Relaxed structures from a DFT study of F on O's site in amorphous InGaZnO4 of low density (5.24 g/cm³)

They can include metastable forms and reference structures, such as a clean host or a free molecule. Learned potentials proposed many of the starting structures, and made any amorphous part.

A periodic cell (FGa24In24O95Zn24, charge +1), relaxed in r2SCAN:
168
Lattice="13.4749 0 0 0 13.4749 0 0 0 13.4749" pbc="T T T"
O 8.328 3.615 0.066
In 7.075 5.432 0.194
O 9.433 12.199 0.19
O 2.829 5.492 0.302
O 5.526 7.237 0.409
O 10.879 1.328 0.47
Zn 12.084 5.849 0.502
O 1.329 8.834 0.516
O 13.386 0.117 0.773
Zn 10.589 8.779 0.825
O 11.668 3.984 0.954
O 2.878 0.449 1.087
In 1.417 6.877 1.104
O 10.754 6.947 1.304
O 8.822 9.418 1.407
Zn 0.3 10.155 1.401
In 9.673 2.833 1.484
O 1.468 3.708 1.739
Ga 1.312 13.096 1.805
Zn 9.029 12.843 1.941
Zn 11.886 0.672 1.991
O 7.713 5.952 2.043
O 12.079 9.466 2.017
O 13.237 6.219 2.24
Zn 5.038 6.946 2.208
F 7.065 12.091 2.186
O 1.433 11.351 2.325
O 5.206 4.987 2.392
O 9.034 1.125 2.514
Zn 9.554 5.887 2.458
O 2.919 6.823 2.543
In 13.093 3.919 2.597
In 3.221 4.485 2.69
Ga 3.375 0.966 2.883
Ga 8.948 9.854 3.12
O 9.609 4.019 3.162
In 11.85 7.567 3.245
O 12.112 2.08 3.324
O 12.489 12.761 3.296
O 9.583 11.599 3.391
O 1.748 0.297 3.473
O 3.636 2.622 3.545
In 6.978 4.695 3.535
In 11.722 10.913 3.607
O 4.865 0.209 3.66
Ga 6.16 12.429 3.738
O 6.745 2.753 3.957
O 10.192 6.662 4.077
O 4.978 7.481 4.103
Zn 8.241 1.626 4.167
O 10.556 9.292 4.16
Ga 3.162 7.1 4.336
O 5.52 10.837 4.366
In 1.333 11.85 4.412
Zn 5.146 2.078 4.649
O 12.965 4.316 4.616
O 8 9.279 4.572
O 13.455 10.213 4.649
O 2.841 5.313 4.733
In 10.893 3.344 4.784
O 7.462 13.167 4.921
In 12.461 0.536 5.007
O 7.701 5.705 5.224
O 12.826 7.377 5.186
In 6.129 8.74 5.197
O 2.244 8.282 5.34
Zn 9.224 12.216 5.306
O 9.33 2.264 5.571
Ga 0.473 8.751 5.622
Ga 9.466 6.141 5.745
Ga 9.515 9.193 5.718
Ga 12.543 5.675 5.846
Ga 4.543 11.17 5.885
O 2.825 11.681 5.865
O 10.786 13.114 5.881
O 0.471 12.947 6.007
O 10.85 4.999 6.132
O 12.147 2.137 6.274
Zn 0.281 3.155 6.34
Ga 3.141 4.548 6.348
O 5.447 1.428 6.502
O 4.968 4.296 6.521
Ga 6.729 0.124 6.62
O 4.643 9.463 6.566
O 2.237 2.937 6.679
O 9.798 7.747 6.695
O 9.437 10.74 6.662
O 6.791 7.783 7.035
O 5.741 12.072 6.987
In 10.106 1.182 7.123
In 6.68 5.541 7.06
Zn 2.851 8.777 7.145
O 0.072 4.925 7.159
O 0.907 9.195 7.381
In 1.859 12.647 7.5
Ga 5.542 2.873 7.639
O 8.173 0.302 7.699
O 7.213 3.481 7.819
O 2.692 5.596 7.833
O 8.724 5.682 7.805
Zn 8.569 7.576 8.199
Zn 5.559 8.652 8.218
Ga 2.595 2.408 8.444
Zn 10.069 10.931 8.419
O 10.131 2.821 8.541
Ga 8.768 4.042 8.643
Ga 1.054 5.114 8.675
O 3.519 11.694 8.737
O 3.671 8.28 8.804
Ga 5.337 11.77 8.775
O 2.222 0.685 8.882
O 4.324 2.818 9.035
O 5.963 5.953 9.033
O 10.374 0.118 9.119
In 0.139 9.838 9.102
O 0.689 11.867 9.203
In 3.973 6.29 9.325
O 1.389 3.43 9.395
O 5.985 10.137 9.385
O 11.697 10.681 9.455
Zn 12.324 12.788 9.528
Ga 8.34 13.224 9.49
O 0.355 6.437 9.65
O 6.393 12.968 9.646
O 12.694 1.22 9.66
O 8.656 8.619 9.749
Ga 10.988 1.822 9.81
O 8.792 11.439 9.784
Ga 7.623 10.099 10.21
O 8.362 4.345 10.405
In 2.532 12.456 10.421
Zn 0.599 2.098 10.578
Zn 3.724 9.122 10.603
Zn 7.002 5.746 10.65
O 3.288 5.168 10.901
O 13.442 8.934 11.032
Zn 5.734 0.488 11.087
In 4.563 3.49 11.141
O 8.388 0.605 11.177
O 5.035 7.845 11.156
Ga 0.68 7 11.282
O 2.592 10.504 11.279
O 6.15 2.245 11.489
O 10.484 2.254 11.522
Zn 9.098 8.086 11.573
In 11.83 10.383 11.589
O 11.827 12.589 11.646
In 8.185 2.729 11.656
O 2.299 7.796 11.709
O 4.034 13.338 11.666
O 1.369 0.161 11.817
O 7.452 9.81 12.036
O 5.746 5.005 12.112
O 7.85 6.803 12.135
O 0.12 2.946 12.21
Ga 1.436 9.499 12.282
In 10.081 0.174 12.354
O 3.079 2.621 12.385
O 10.367 9.263 12.426
In 4.077 6.476 12.455
Zn 6.407 8.264 12.496
Ga 13.415 12.791 12.623
Ga 2.944 0.845 12.758
O 0.174 6.1 12.827
Zn 11.866 2.751 12.896
O 0.076 10.926 12.853
In 1.604 3.993 13.082
Zn 8.589 10.577 13.326

A periodic cell (FGa24In24O95Zn24, charge +1), relaxed in HSE06:
168
Lattice="13.4749 0 0 0 13.4749 0 0 0 13.4749" pbc="T T T"
O 8.38 3.615 0.033
In 7.126 5.421 0.162
O 2.743 5.516 0.236
O 9.38 12.232 0.174
O 5.506 7.208 0.395
O 10.917 1.313 0.484
Zn 12.009 5.868 0.487
O 1.399 8.828 0.504
O 13.437 0.053 0.789
Zn 10.574 8.786 0.829
O 11.7 3.982 0.898
O 2.912 0.405 1.102
In 1.345 6.864 1.072
O 10.693 6.955 1.329
O 8.817 9.45 1.407
Zn 0.329 10.106 1.396
In 9.7 2.83 1.462
O 1.45 3.716 1.791
Ga 1.363 13.029 1.816
Zn 9.001 12.877 1.934
Zn 11.976 0.677 1.992
O 7.687 5.811 2.045
O 12.094 9.445 2.028
O 13.184 6.214 2.235
Zn 4.91 6.957 2.162
F 7.047 12.057 2.192
O 8.924 1.175 2.45
O 1.43 11.301 2.371
O 5.077 5.022 2.473
Zn 9.52 5.854 2.503
O 2.824 6.798 2.547
In 13.035 3.94 2.583
In 3.137 4.47 2.813
Ga 3.386 0.946 2.893
O 9.854 4.008 3.115
Ga 8.935 9.893 3.116
In 11.802 7.552 3.237
O 12.174 2.061 3.335
O 12.491 12.745 3.329
O 9.592 11.627 3.372
O 1.78 0.248 3.474
O 4.896 0.221 3.645
O 3.619 2.596 3.571
In 6.804 4.767 3.589
In 11.734 10.899 3.59
Ga 6.168 12.427 3.749
O 6.733 2.822 3.997
Zn 8.238 1.698 4.139
O 10.125 6.716 4.084
O 4.928 7.541 4.059
O 10.532 9.319 4.139
Ga 3.126 7.131 4.319
O 5.502 10.854 4.381
In 1.322 11.842 4.443
Zn 5.156 2.054 4.646
O 12.998 4.325 4.604
O 7.975 9.307 4.556
O 13.426 10.238 4.702
In 10.95 3.327 4.802
O 2.836 5.352 4.787
O 7.463 13.172 4.925
In 12.464 0.524 5.026
O 7.683 5.699 5.231
O 12.807 7.382 5.16
In 6.105 8.754 5.172
O 2.212 8.294 5.337
Zn 9.242 12.227 5.29
O 9.364 2.26 5.542
Ga 0.444 8.752 5.628
Ga 9.459 6.143 5.745
Ga 9.494 9.195 5.692
Ga 12.556 5.681 5.827
Ga 4.533 11.177 5.904
O 2.82 11.695 5.886
O 10.787 13.135 5.902
O 0.491 12.971 6.019
O 10.863 5.016 6.096
O 12.177 2.142 6.265
Zn 0.311 3.175 6.314
Ga 3.147 4.582 6.395
O 5.47 1.442 6.511
O 4.628 9.462 6.55
Ga 6.737 0.124 6.62
O 4.971 4.336 6.558
O 9.455 10.741 6.634
O 2.266 2.96 6.692
O 9.784 7.761 6.679
O 6.781 7.792 6.997
O 5.732 12.088 6.994
In 10.085 1.191 7.117
O 0.098 4.946 7.132
In 6.695 5.558 7.075
Zn 2.835 8.754 7.146
O 0.878 9.142 7.397
In 1.874 12.68 7.508
Ga 5.553 2.888 7.638
O 8.17 0.316 7.709
O 7.216 3.507 7.828
O 8.743 5.685 7.794
O 2.691 5.626 7.868
Zn 8.575 7.587 8.183
Zn 5.56 8.667 8.192
Zn 10.08 10.962 8.391
Ga 2.619 2.416 8.45
O 10.128 2.814 8.535
Ga 8.78 4.051 8.638
Ga 1.041 5.138 8.669
O 3.539 11.72 8.745
O 3.689 8.258 8.788
Ga 5.354 11.777 8.784
O 2.241 0.698 8.884
O 4.346 2.818 9.04
O 5.998 5.995 9.034
O 10.383 0.118 9.102
In 0.124 9.874 9.074
O 0.706 11.876 9.186
In 4.011 6.284 9.335
O 1.406 3.454 9.37
O 6.009 10.14 9.36
O 11.702 10.708 9.447
Zn 12.341 12.8 9.539
Ga 8.352 13.22 9.492
O 12.688 1.232 9.678
O 0.256 6.373 9.676
O 8.647 8.605 9.749
O 6.417 12.957 9.664
Ga 10.976 1.81 9.802
O 8.795 11.432 9.759
Ga 7.633 10.095 10.2
O 8.377 4.329 10.4
In 2.551 12.436 10.426
Zn 0.559 2.192 10.539
Zn 3.683 9.08 10.592
Zn 7.016 5.73 10.656
O 3.361 5.13 10.884
O 13.435 8.963 10.984
Zn 5.767 0.456 11.124
O 8.438 0.61 11.17
In 4.6 3.46 11.158
O 5.006 7.818 11.164
Ga 0.612 7.021 11.265
O 2.593 10.492 11.277
O 6.183 2.224 11.489
O 10.512 2.241 11.521
In 8.208 2.718 11.648
O 2.261 7.779 11.645
Zn 9.107 8.095 11.569
In 11.835 10.372 11.573
O 11.845 12.575 11.665
O 4.068 13.292 11.675
O 1.418 0.078 11.859
O 7.451 9.799 12.024
O 5.771 4.981 12.127
O 7.857 6.806 12.141
O 0.18 2.929 12.237
Ga 1.436 9.479 12.263
In 10.11 0.175 12.371
O 3.151 2.566 12.434
In 4.068 6.443 12.444
O 10.389 9.259 12.422
Zn 6.388 8.25 12.482
Ga 13.441 12.743 12.635
Ga 2.981 0.78 12.771
O 0.054 6.254 12.832
Zn 11.893 2.749 12.872
O 0.065 10.882 12.855
In 1.678 3.878 13.163
Zn 8.543 10.599 13.336

A periodic cell (FGa24In24O95Zn24, charge -1), relaxed in r2SCAN:
168
Lattice="13.4749 0 0 0 13.4749 0 0 0 13.4749" pbc="T T T"
O 8.387 3.696 0.116
O 2.851 5.458 0.188
In 7.15 5.459 0.161
O 10.749 1.262 0.265
Zn 12.044 5.871 0.282
O 5.546 7.28 0.403
O 1.434 8.781 0.442
O 11.641 4.029 0.718
Zn 10.569 8.838 0.812
O 13.357 0.122 0.912
In 1.455 6.813 0.998
O 10.74 6.958 1.145
O 2.875 0.391 1.189
O 8.876 9.677 1.3
Zn 0.385 10.097 1.287
In 9.793 2.803 1.494
O 1.495 3.673 1.628
O 10.802 12.2 1.919
F 6.712 12.452 1.865
Ga 1.291 13.125 1.95
Zn 11.721 0.46 2.041
O 7.672 6.089 2.033
O 12.184 9.314 1.966
O 13.248 6.133 2.059
Zn 5.214 6.871 2.218
Zn 8.998 12.847 2.153
In 13.054 3.863 2.342
O 8.706 1.2 2.352
O 5.281 4.907 2.389
Zn 9.548 5.967 2.356
O 1.138 11.373 2.438
O 2.922 6.719 2.476
In 3.266 4.426 2.616
O 11.694 2.25 2.824
Ga 3.502 0.829 2.959
O 9.462 4.095 3.138
In 11.987 7.5 3.071
Ga 8.754 9.97 3.061
In 11.888 11 3.289
O 3.689 2.56 3.473
In 7.152 4.649 3.474
O 1.88 0.205 3.613
O 8.331 11.684 3.621
Ga 6.413 12.407 3.697
O 4.995 0.171 3.791
O 10.229 6.895 3.905
O 12.648 12.838 3.899
Zn 8.143 1.6 4.124
O 4.976 7.494 4.06
O 10.374 9.832 4.07
Ga 3.18 7.055 4.252
O 6.8 2.892 4.384
O 13.055 4.194 4.401
O 7.994 8.905 4.357
O 5.631 10.878 4.434
In 10.986 3.185 4.643
In 1.158 11.908 4.611
Zn 5.141 2.085 4.67
O 2.87 5.264 4.671
O 13.409 10.151 4.663
O 12.921 7.277 5.021
O 7.821 5.738 5.159
In 6.122 8.784 5.16
O 7.362 13.387 5.151
O 9.647 1.771 5.308
O 2.271 8.212 5.304
Ga 9.575 6.206 5.543
Zn 8.893 12.106 5.496
Ga 12.628 5.555 5.624
Ga 0.494 8.69 5.566
Ga 9.443 9.194 5.56
In 12.183 0.114 5.75
O 10.889 4.958 5.836
Ga 4.555 11.216 5.882
O 2.839 11.77 5.92
O 12.325 2.093 6.057
Zn 0.46 3.062 6.102
Ga 3.179 4.586 6.313
O 9.933 7.773 6.53
O 0.373 12.643 6.488
O 5.225 1.565 6.607
O 2.361 2.929 6.648
O 4.996 4.503 6.611
O 4.639 9.489 6.555
O 10.444 12.792 6.578
Ga 6.482 0.252 6.741
O 9.028 10.562 6.69
O 0.114 4.823 6.971
In 6.811 5.65 6.997
O 6.882 7.844 6.955
Zn 2.889 8.704 7.11
O 5.627 12.143 7.106
In 9.623 1.241 7.261
O 0.921 9.1 7.348
Ga 5.581 3.04 7.65
O 7.303 3.548 7.691
In 2.021 12.631 7.697
O 2.63 5.639 7.761
O 8.825 5.761 7.813
O 7.796 0.528 7.978
Zn 8.758 7.678 8.09
Zn 10.094 11.368 8.136
Zn 5.628 8.572 8.203
Ga 2.675 2.448 8.446
O 10.12 2.913 8.441
Ga 0.984 5.1 8.54
Ga 8.776 4.15 8.681
O 3.724 8.213 8.77
O 3.559 11.678 8.917
Ga 5.381 11.717 8.898
O 2.273 0.761 9
O 6.013 6.1 8.971
In 0.109 9.937 8.968
O 4.369 2.968 9.058
O 10.15 0.268 9.189
In 3.99 6.186 9.231
O 1.383 3.457 9.31
O 11.716 10.871 9.328
O 6.058 10.063 9.355
O 0.799 11.861 9.407
O 0.228 6.367 9.546
O 12.607 1.218 9.585
O 8.818 11.471 9.635
O 8.7 8.564 9.73
Zn 12.394 12.808 9.651
Ga 8.275 13.255 9.698
Ga 10.904 1.882 9.806
O 6.39 12.798 9.957
Ga 7.733 10.092 10.134
Zn 0.547 2.121 10.44
O 8.221 4.361 10.393
Zn 3.778 9.088 10.546
Zn 6.989 5.864 10.635
In 2.584 12.398 10.63
O 3.347 5.148 10.869
O 13.47 8.974 10.903
Ga 0.67 6.994 11.129
In 4.635 3.482 11.203
O 5.108 7.884 11.188
Zn 5.787 0.473 11.315
O 10.466 2.7 11.339
O 8.44 0.629 11.372
O 2.756 10.455 11.409
O 6.226 2.254 11.541
In 11.87 10.416 11.495
O 2.292 7.763 11.558
Zn 9.136 8.138 11.582
In 8.307 2.763 11.725
O 11.84 12.583 11.709
O 4.064 13.335 11.83
O 1.387 0.087 11.978
O 7.599 9.83 11.989
O 0.132 2.851 12.143
O 5.775 5.045 12.111
O 7.883 6.849 12.138
Ga 1.466 9.451 12.199
O 3.129 2.601 12.426
In 4.13 6.499 12.415
O 10.473 9.264 12.383
Zn 6.467 8.346 12.523
Zn 11.795 2.679 12.74
O 0.186 6.108 12.689
In 9.83 13.152 12.725
O 0.112 10.884 12.844
Ga 13.381 12.776 12.758
Ga 2.929 0.843 12.871
In 1.603 3.967 12.967
Zn 8.725 10.834 13.21

A periodic cell (FGa24In24O95Zn24, charge -1), relaxed in HSE06:
168
Lattice="13.4749 0 0 0 13.4749 0 0 0 13.4749" pbc="T T T"
O 8.414 3.69 0.096
O 2.761 5.466 0.107
In 7.198 5.452 0.124
O 10.759 1.262 0.264
Zn 11.978 5.887 0.272
O 5.518 7.261 0.377
O 1.496 8.78 0.456
O 11.636 4.035 0.717
Zn 10.577 8.862 0.816
O 13.392 0.087 0.926
In 1.401 6.802 0.956
O 2.898 0.358 1.219
O 10.702 6.979 1.171
O 8.881 9.699 1.305
Zn 0.414 10.057 1.315
In 9.797 2.802 1.497
O 1.499 3.659 1.688
F 6.636 12.419 1.855
Zn 11.756 0.469 2.031
O 7.638 6.044 2.013
O 12.194 9.307 2
O 10.836 12.208 1.951
Ga 1.314 13.082 1.97
O 13.219 6.124 2.054
Zn 5.186 6.851 2.189
Zn 9.046 12.864 2.176
O 8.71 1.207 2.343
In 13.036 3.889 2.339
Zn 9.515 5.974 2.378
O 5.226 4.914 2.473
O 2.844 6.657 2.466
O 1.151 11.342 2.47
In 3.234 4.418 2.723
O 11.703 2.264 2.818
Ga 3.498 0.816 2.986
O 9.473 4.094 3.126
In 11.967 7.482 3.061
Ga 8.742 9.99 3.06
In 11.895 10.997 3.313
O 3.664 2.542 3.511
In 7.119 4.65 3.48
O 1.884 0.178 3.628
O 8.316 11.705 3.599
Ga 6.4 12.403 3.686
O 4.992 0.17 3.806
O 10.211 6.915 3.91
O 12.664 12.821 3.931
O 4.921 7.565 3.997
Zn 8.149 1.611 4.12
O 10.351 9.867 4.073
Ga 3.145 7.08 4.215
O 6.788 2.886 4.343
O 13.046 4.212 4.391
O 7.973 8.938 4.359
O 5.624 10.884 4.437
In 10.993 3.187 4.637
In 1.155 11.901 4.638
Zn 5.144 2.072 4.677
O 2.873 5.3 4.711
O 13.394 10.167 4.699
O 12.901 7.284 5.01
In 6.095 8.783 5.13
O 7.361 13.388 5.145
O 7.812 5.726 5.155
O 9.632 1.821 5.319
O 2.24 8.214 5.291
Ga 9.565 6.207 5.537
Zn 8.895 12.114 5.486
Ga 12.619 5.565 5.617
Ga 0.472 8.69 5.571
Ga 9.43 9.204 5.554
In 12.213 0.116 5.766
O 10.885 4.966 5.815
Ga 4.553 11.222 5.882
O 2.839 11.774 5.934
O 12.342 2.092 6.026
Zn 0.465 3.088 6.088
Ga 3.184 4.614 6.345
O 9.911 7.779 6.517
O 4.623 9.49 6.53
O 0.39 12.651 6.512
O 5.246 1.572 6.612
O 4.998 4.515 6.631
O 10.455 12.827 6.557
Ga 6.487 0.249 6.733
O 2.367 2.96 6.657
O 9.058 10.581 6.681
O 6.847 7.833 6.92
O 0.125 4.852 6.954
In 6.815 5.652 6.997
Zn 2.873 8.694 7.097
O 5.619 12.152 7.104
In 9.615 1.248 7.247
O 0.9 9.084 7.356
Ga 5.583 3.045 7.655
O 7.301 3.556 7.693
In 2.047 12.648 7.702
O 2.638 5.665 7.787
O 8.826 5.758 7.805
O 7.805 0.522 7.963
Zn 8.767 7.67 8.089
Zn 10.114 11.398 8.132
Zn 5.618 8.612 8.165
Ga 2.681 2.458 8.445
O 10.116 2.91 8.429
Ga 0.98 5.137 8.529
Ga 8.777 4.148 8.67
O 3.735 8.204 8.748
O 3.579 11.697 8.928
Ga 5.398 11.728 8.898
O 2.299 0.769 8.973
O 6.034 6.078 8.967
In 0.108 9.965 8.95
O 4.379 2.951 9.061
O 10.144 0.278 9.166
In 4.026 6.195 9.235
O 1.39 3.489 9.284
O 6.092 10.078 9.323
O 11.738 10.896 9.329
O 0.83 11.863 9.405
O 12.6 1.239 9.604
O 0.173 6.345 9.554
O 8.833 11.478 9.633
O 8.718 8.571 9.719
Zn 12.466 12.821 9.685
Ga 8.288 13.258 9.687
Ga 10.888 1.878 9.792
O 6.412 12.805 9.949
Ga 7.751 10.097 10.118
Zn 0.475 2.255 10.413
O 8.238 4.342 10.386
Zn 3.724 9.032 10.544
Zn 6.996 5.835 10.632
In 2.611 12.366 10.644
O 3.42 5.116 10.845
O 13.462 9.01 10.868
Ga 0.597 7.036 11.114
In 4.666 3.454 11.201
O 5.075 7.842 11.174
Zn 5.822 0.443 11.345
O 10.478 2.699 11.327
O 8.47 0.632 11.362
O 2.752 10.434 11.412
O 6.25 2.235 11.537
O 2.249 7.756 11.52
In 11.877 10.411 11.488
Zn 9.141 8.15 11.571
In 8.322 2.754 11.718
O 11.881 12.565 11.72
O 4.108 13.274 11.846
O 1.446 0.002 12.033
O 7.596 9.816 11.97
O 5.795 5.016 12.129
O 7.887 6.85 12.125
O 0.155 2.87 12.172
Ga 1.464 9.438 12.21
In 4.129 6.454 12.406
O 10.493 9.261 12.378
O 3.2 2.53 12.463
Zn 6.442 8.328 12.491
Zn 11.791 2.696 12.74
O 0.056 6.298 12.697
In 9.848 13.16 12.718
Ga 13.415 12.727 12.782
Ga 2.985 0.765 12.898
O 0.106 10.84 12.864
In 1.68 3.826 13.06
Zn 8.69 10.84 13.208
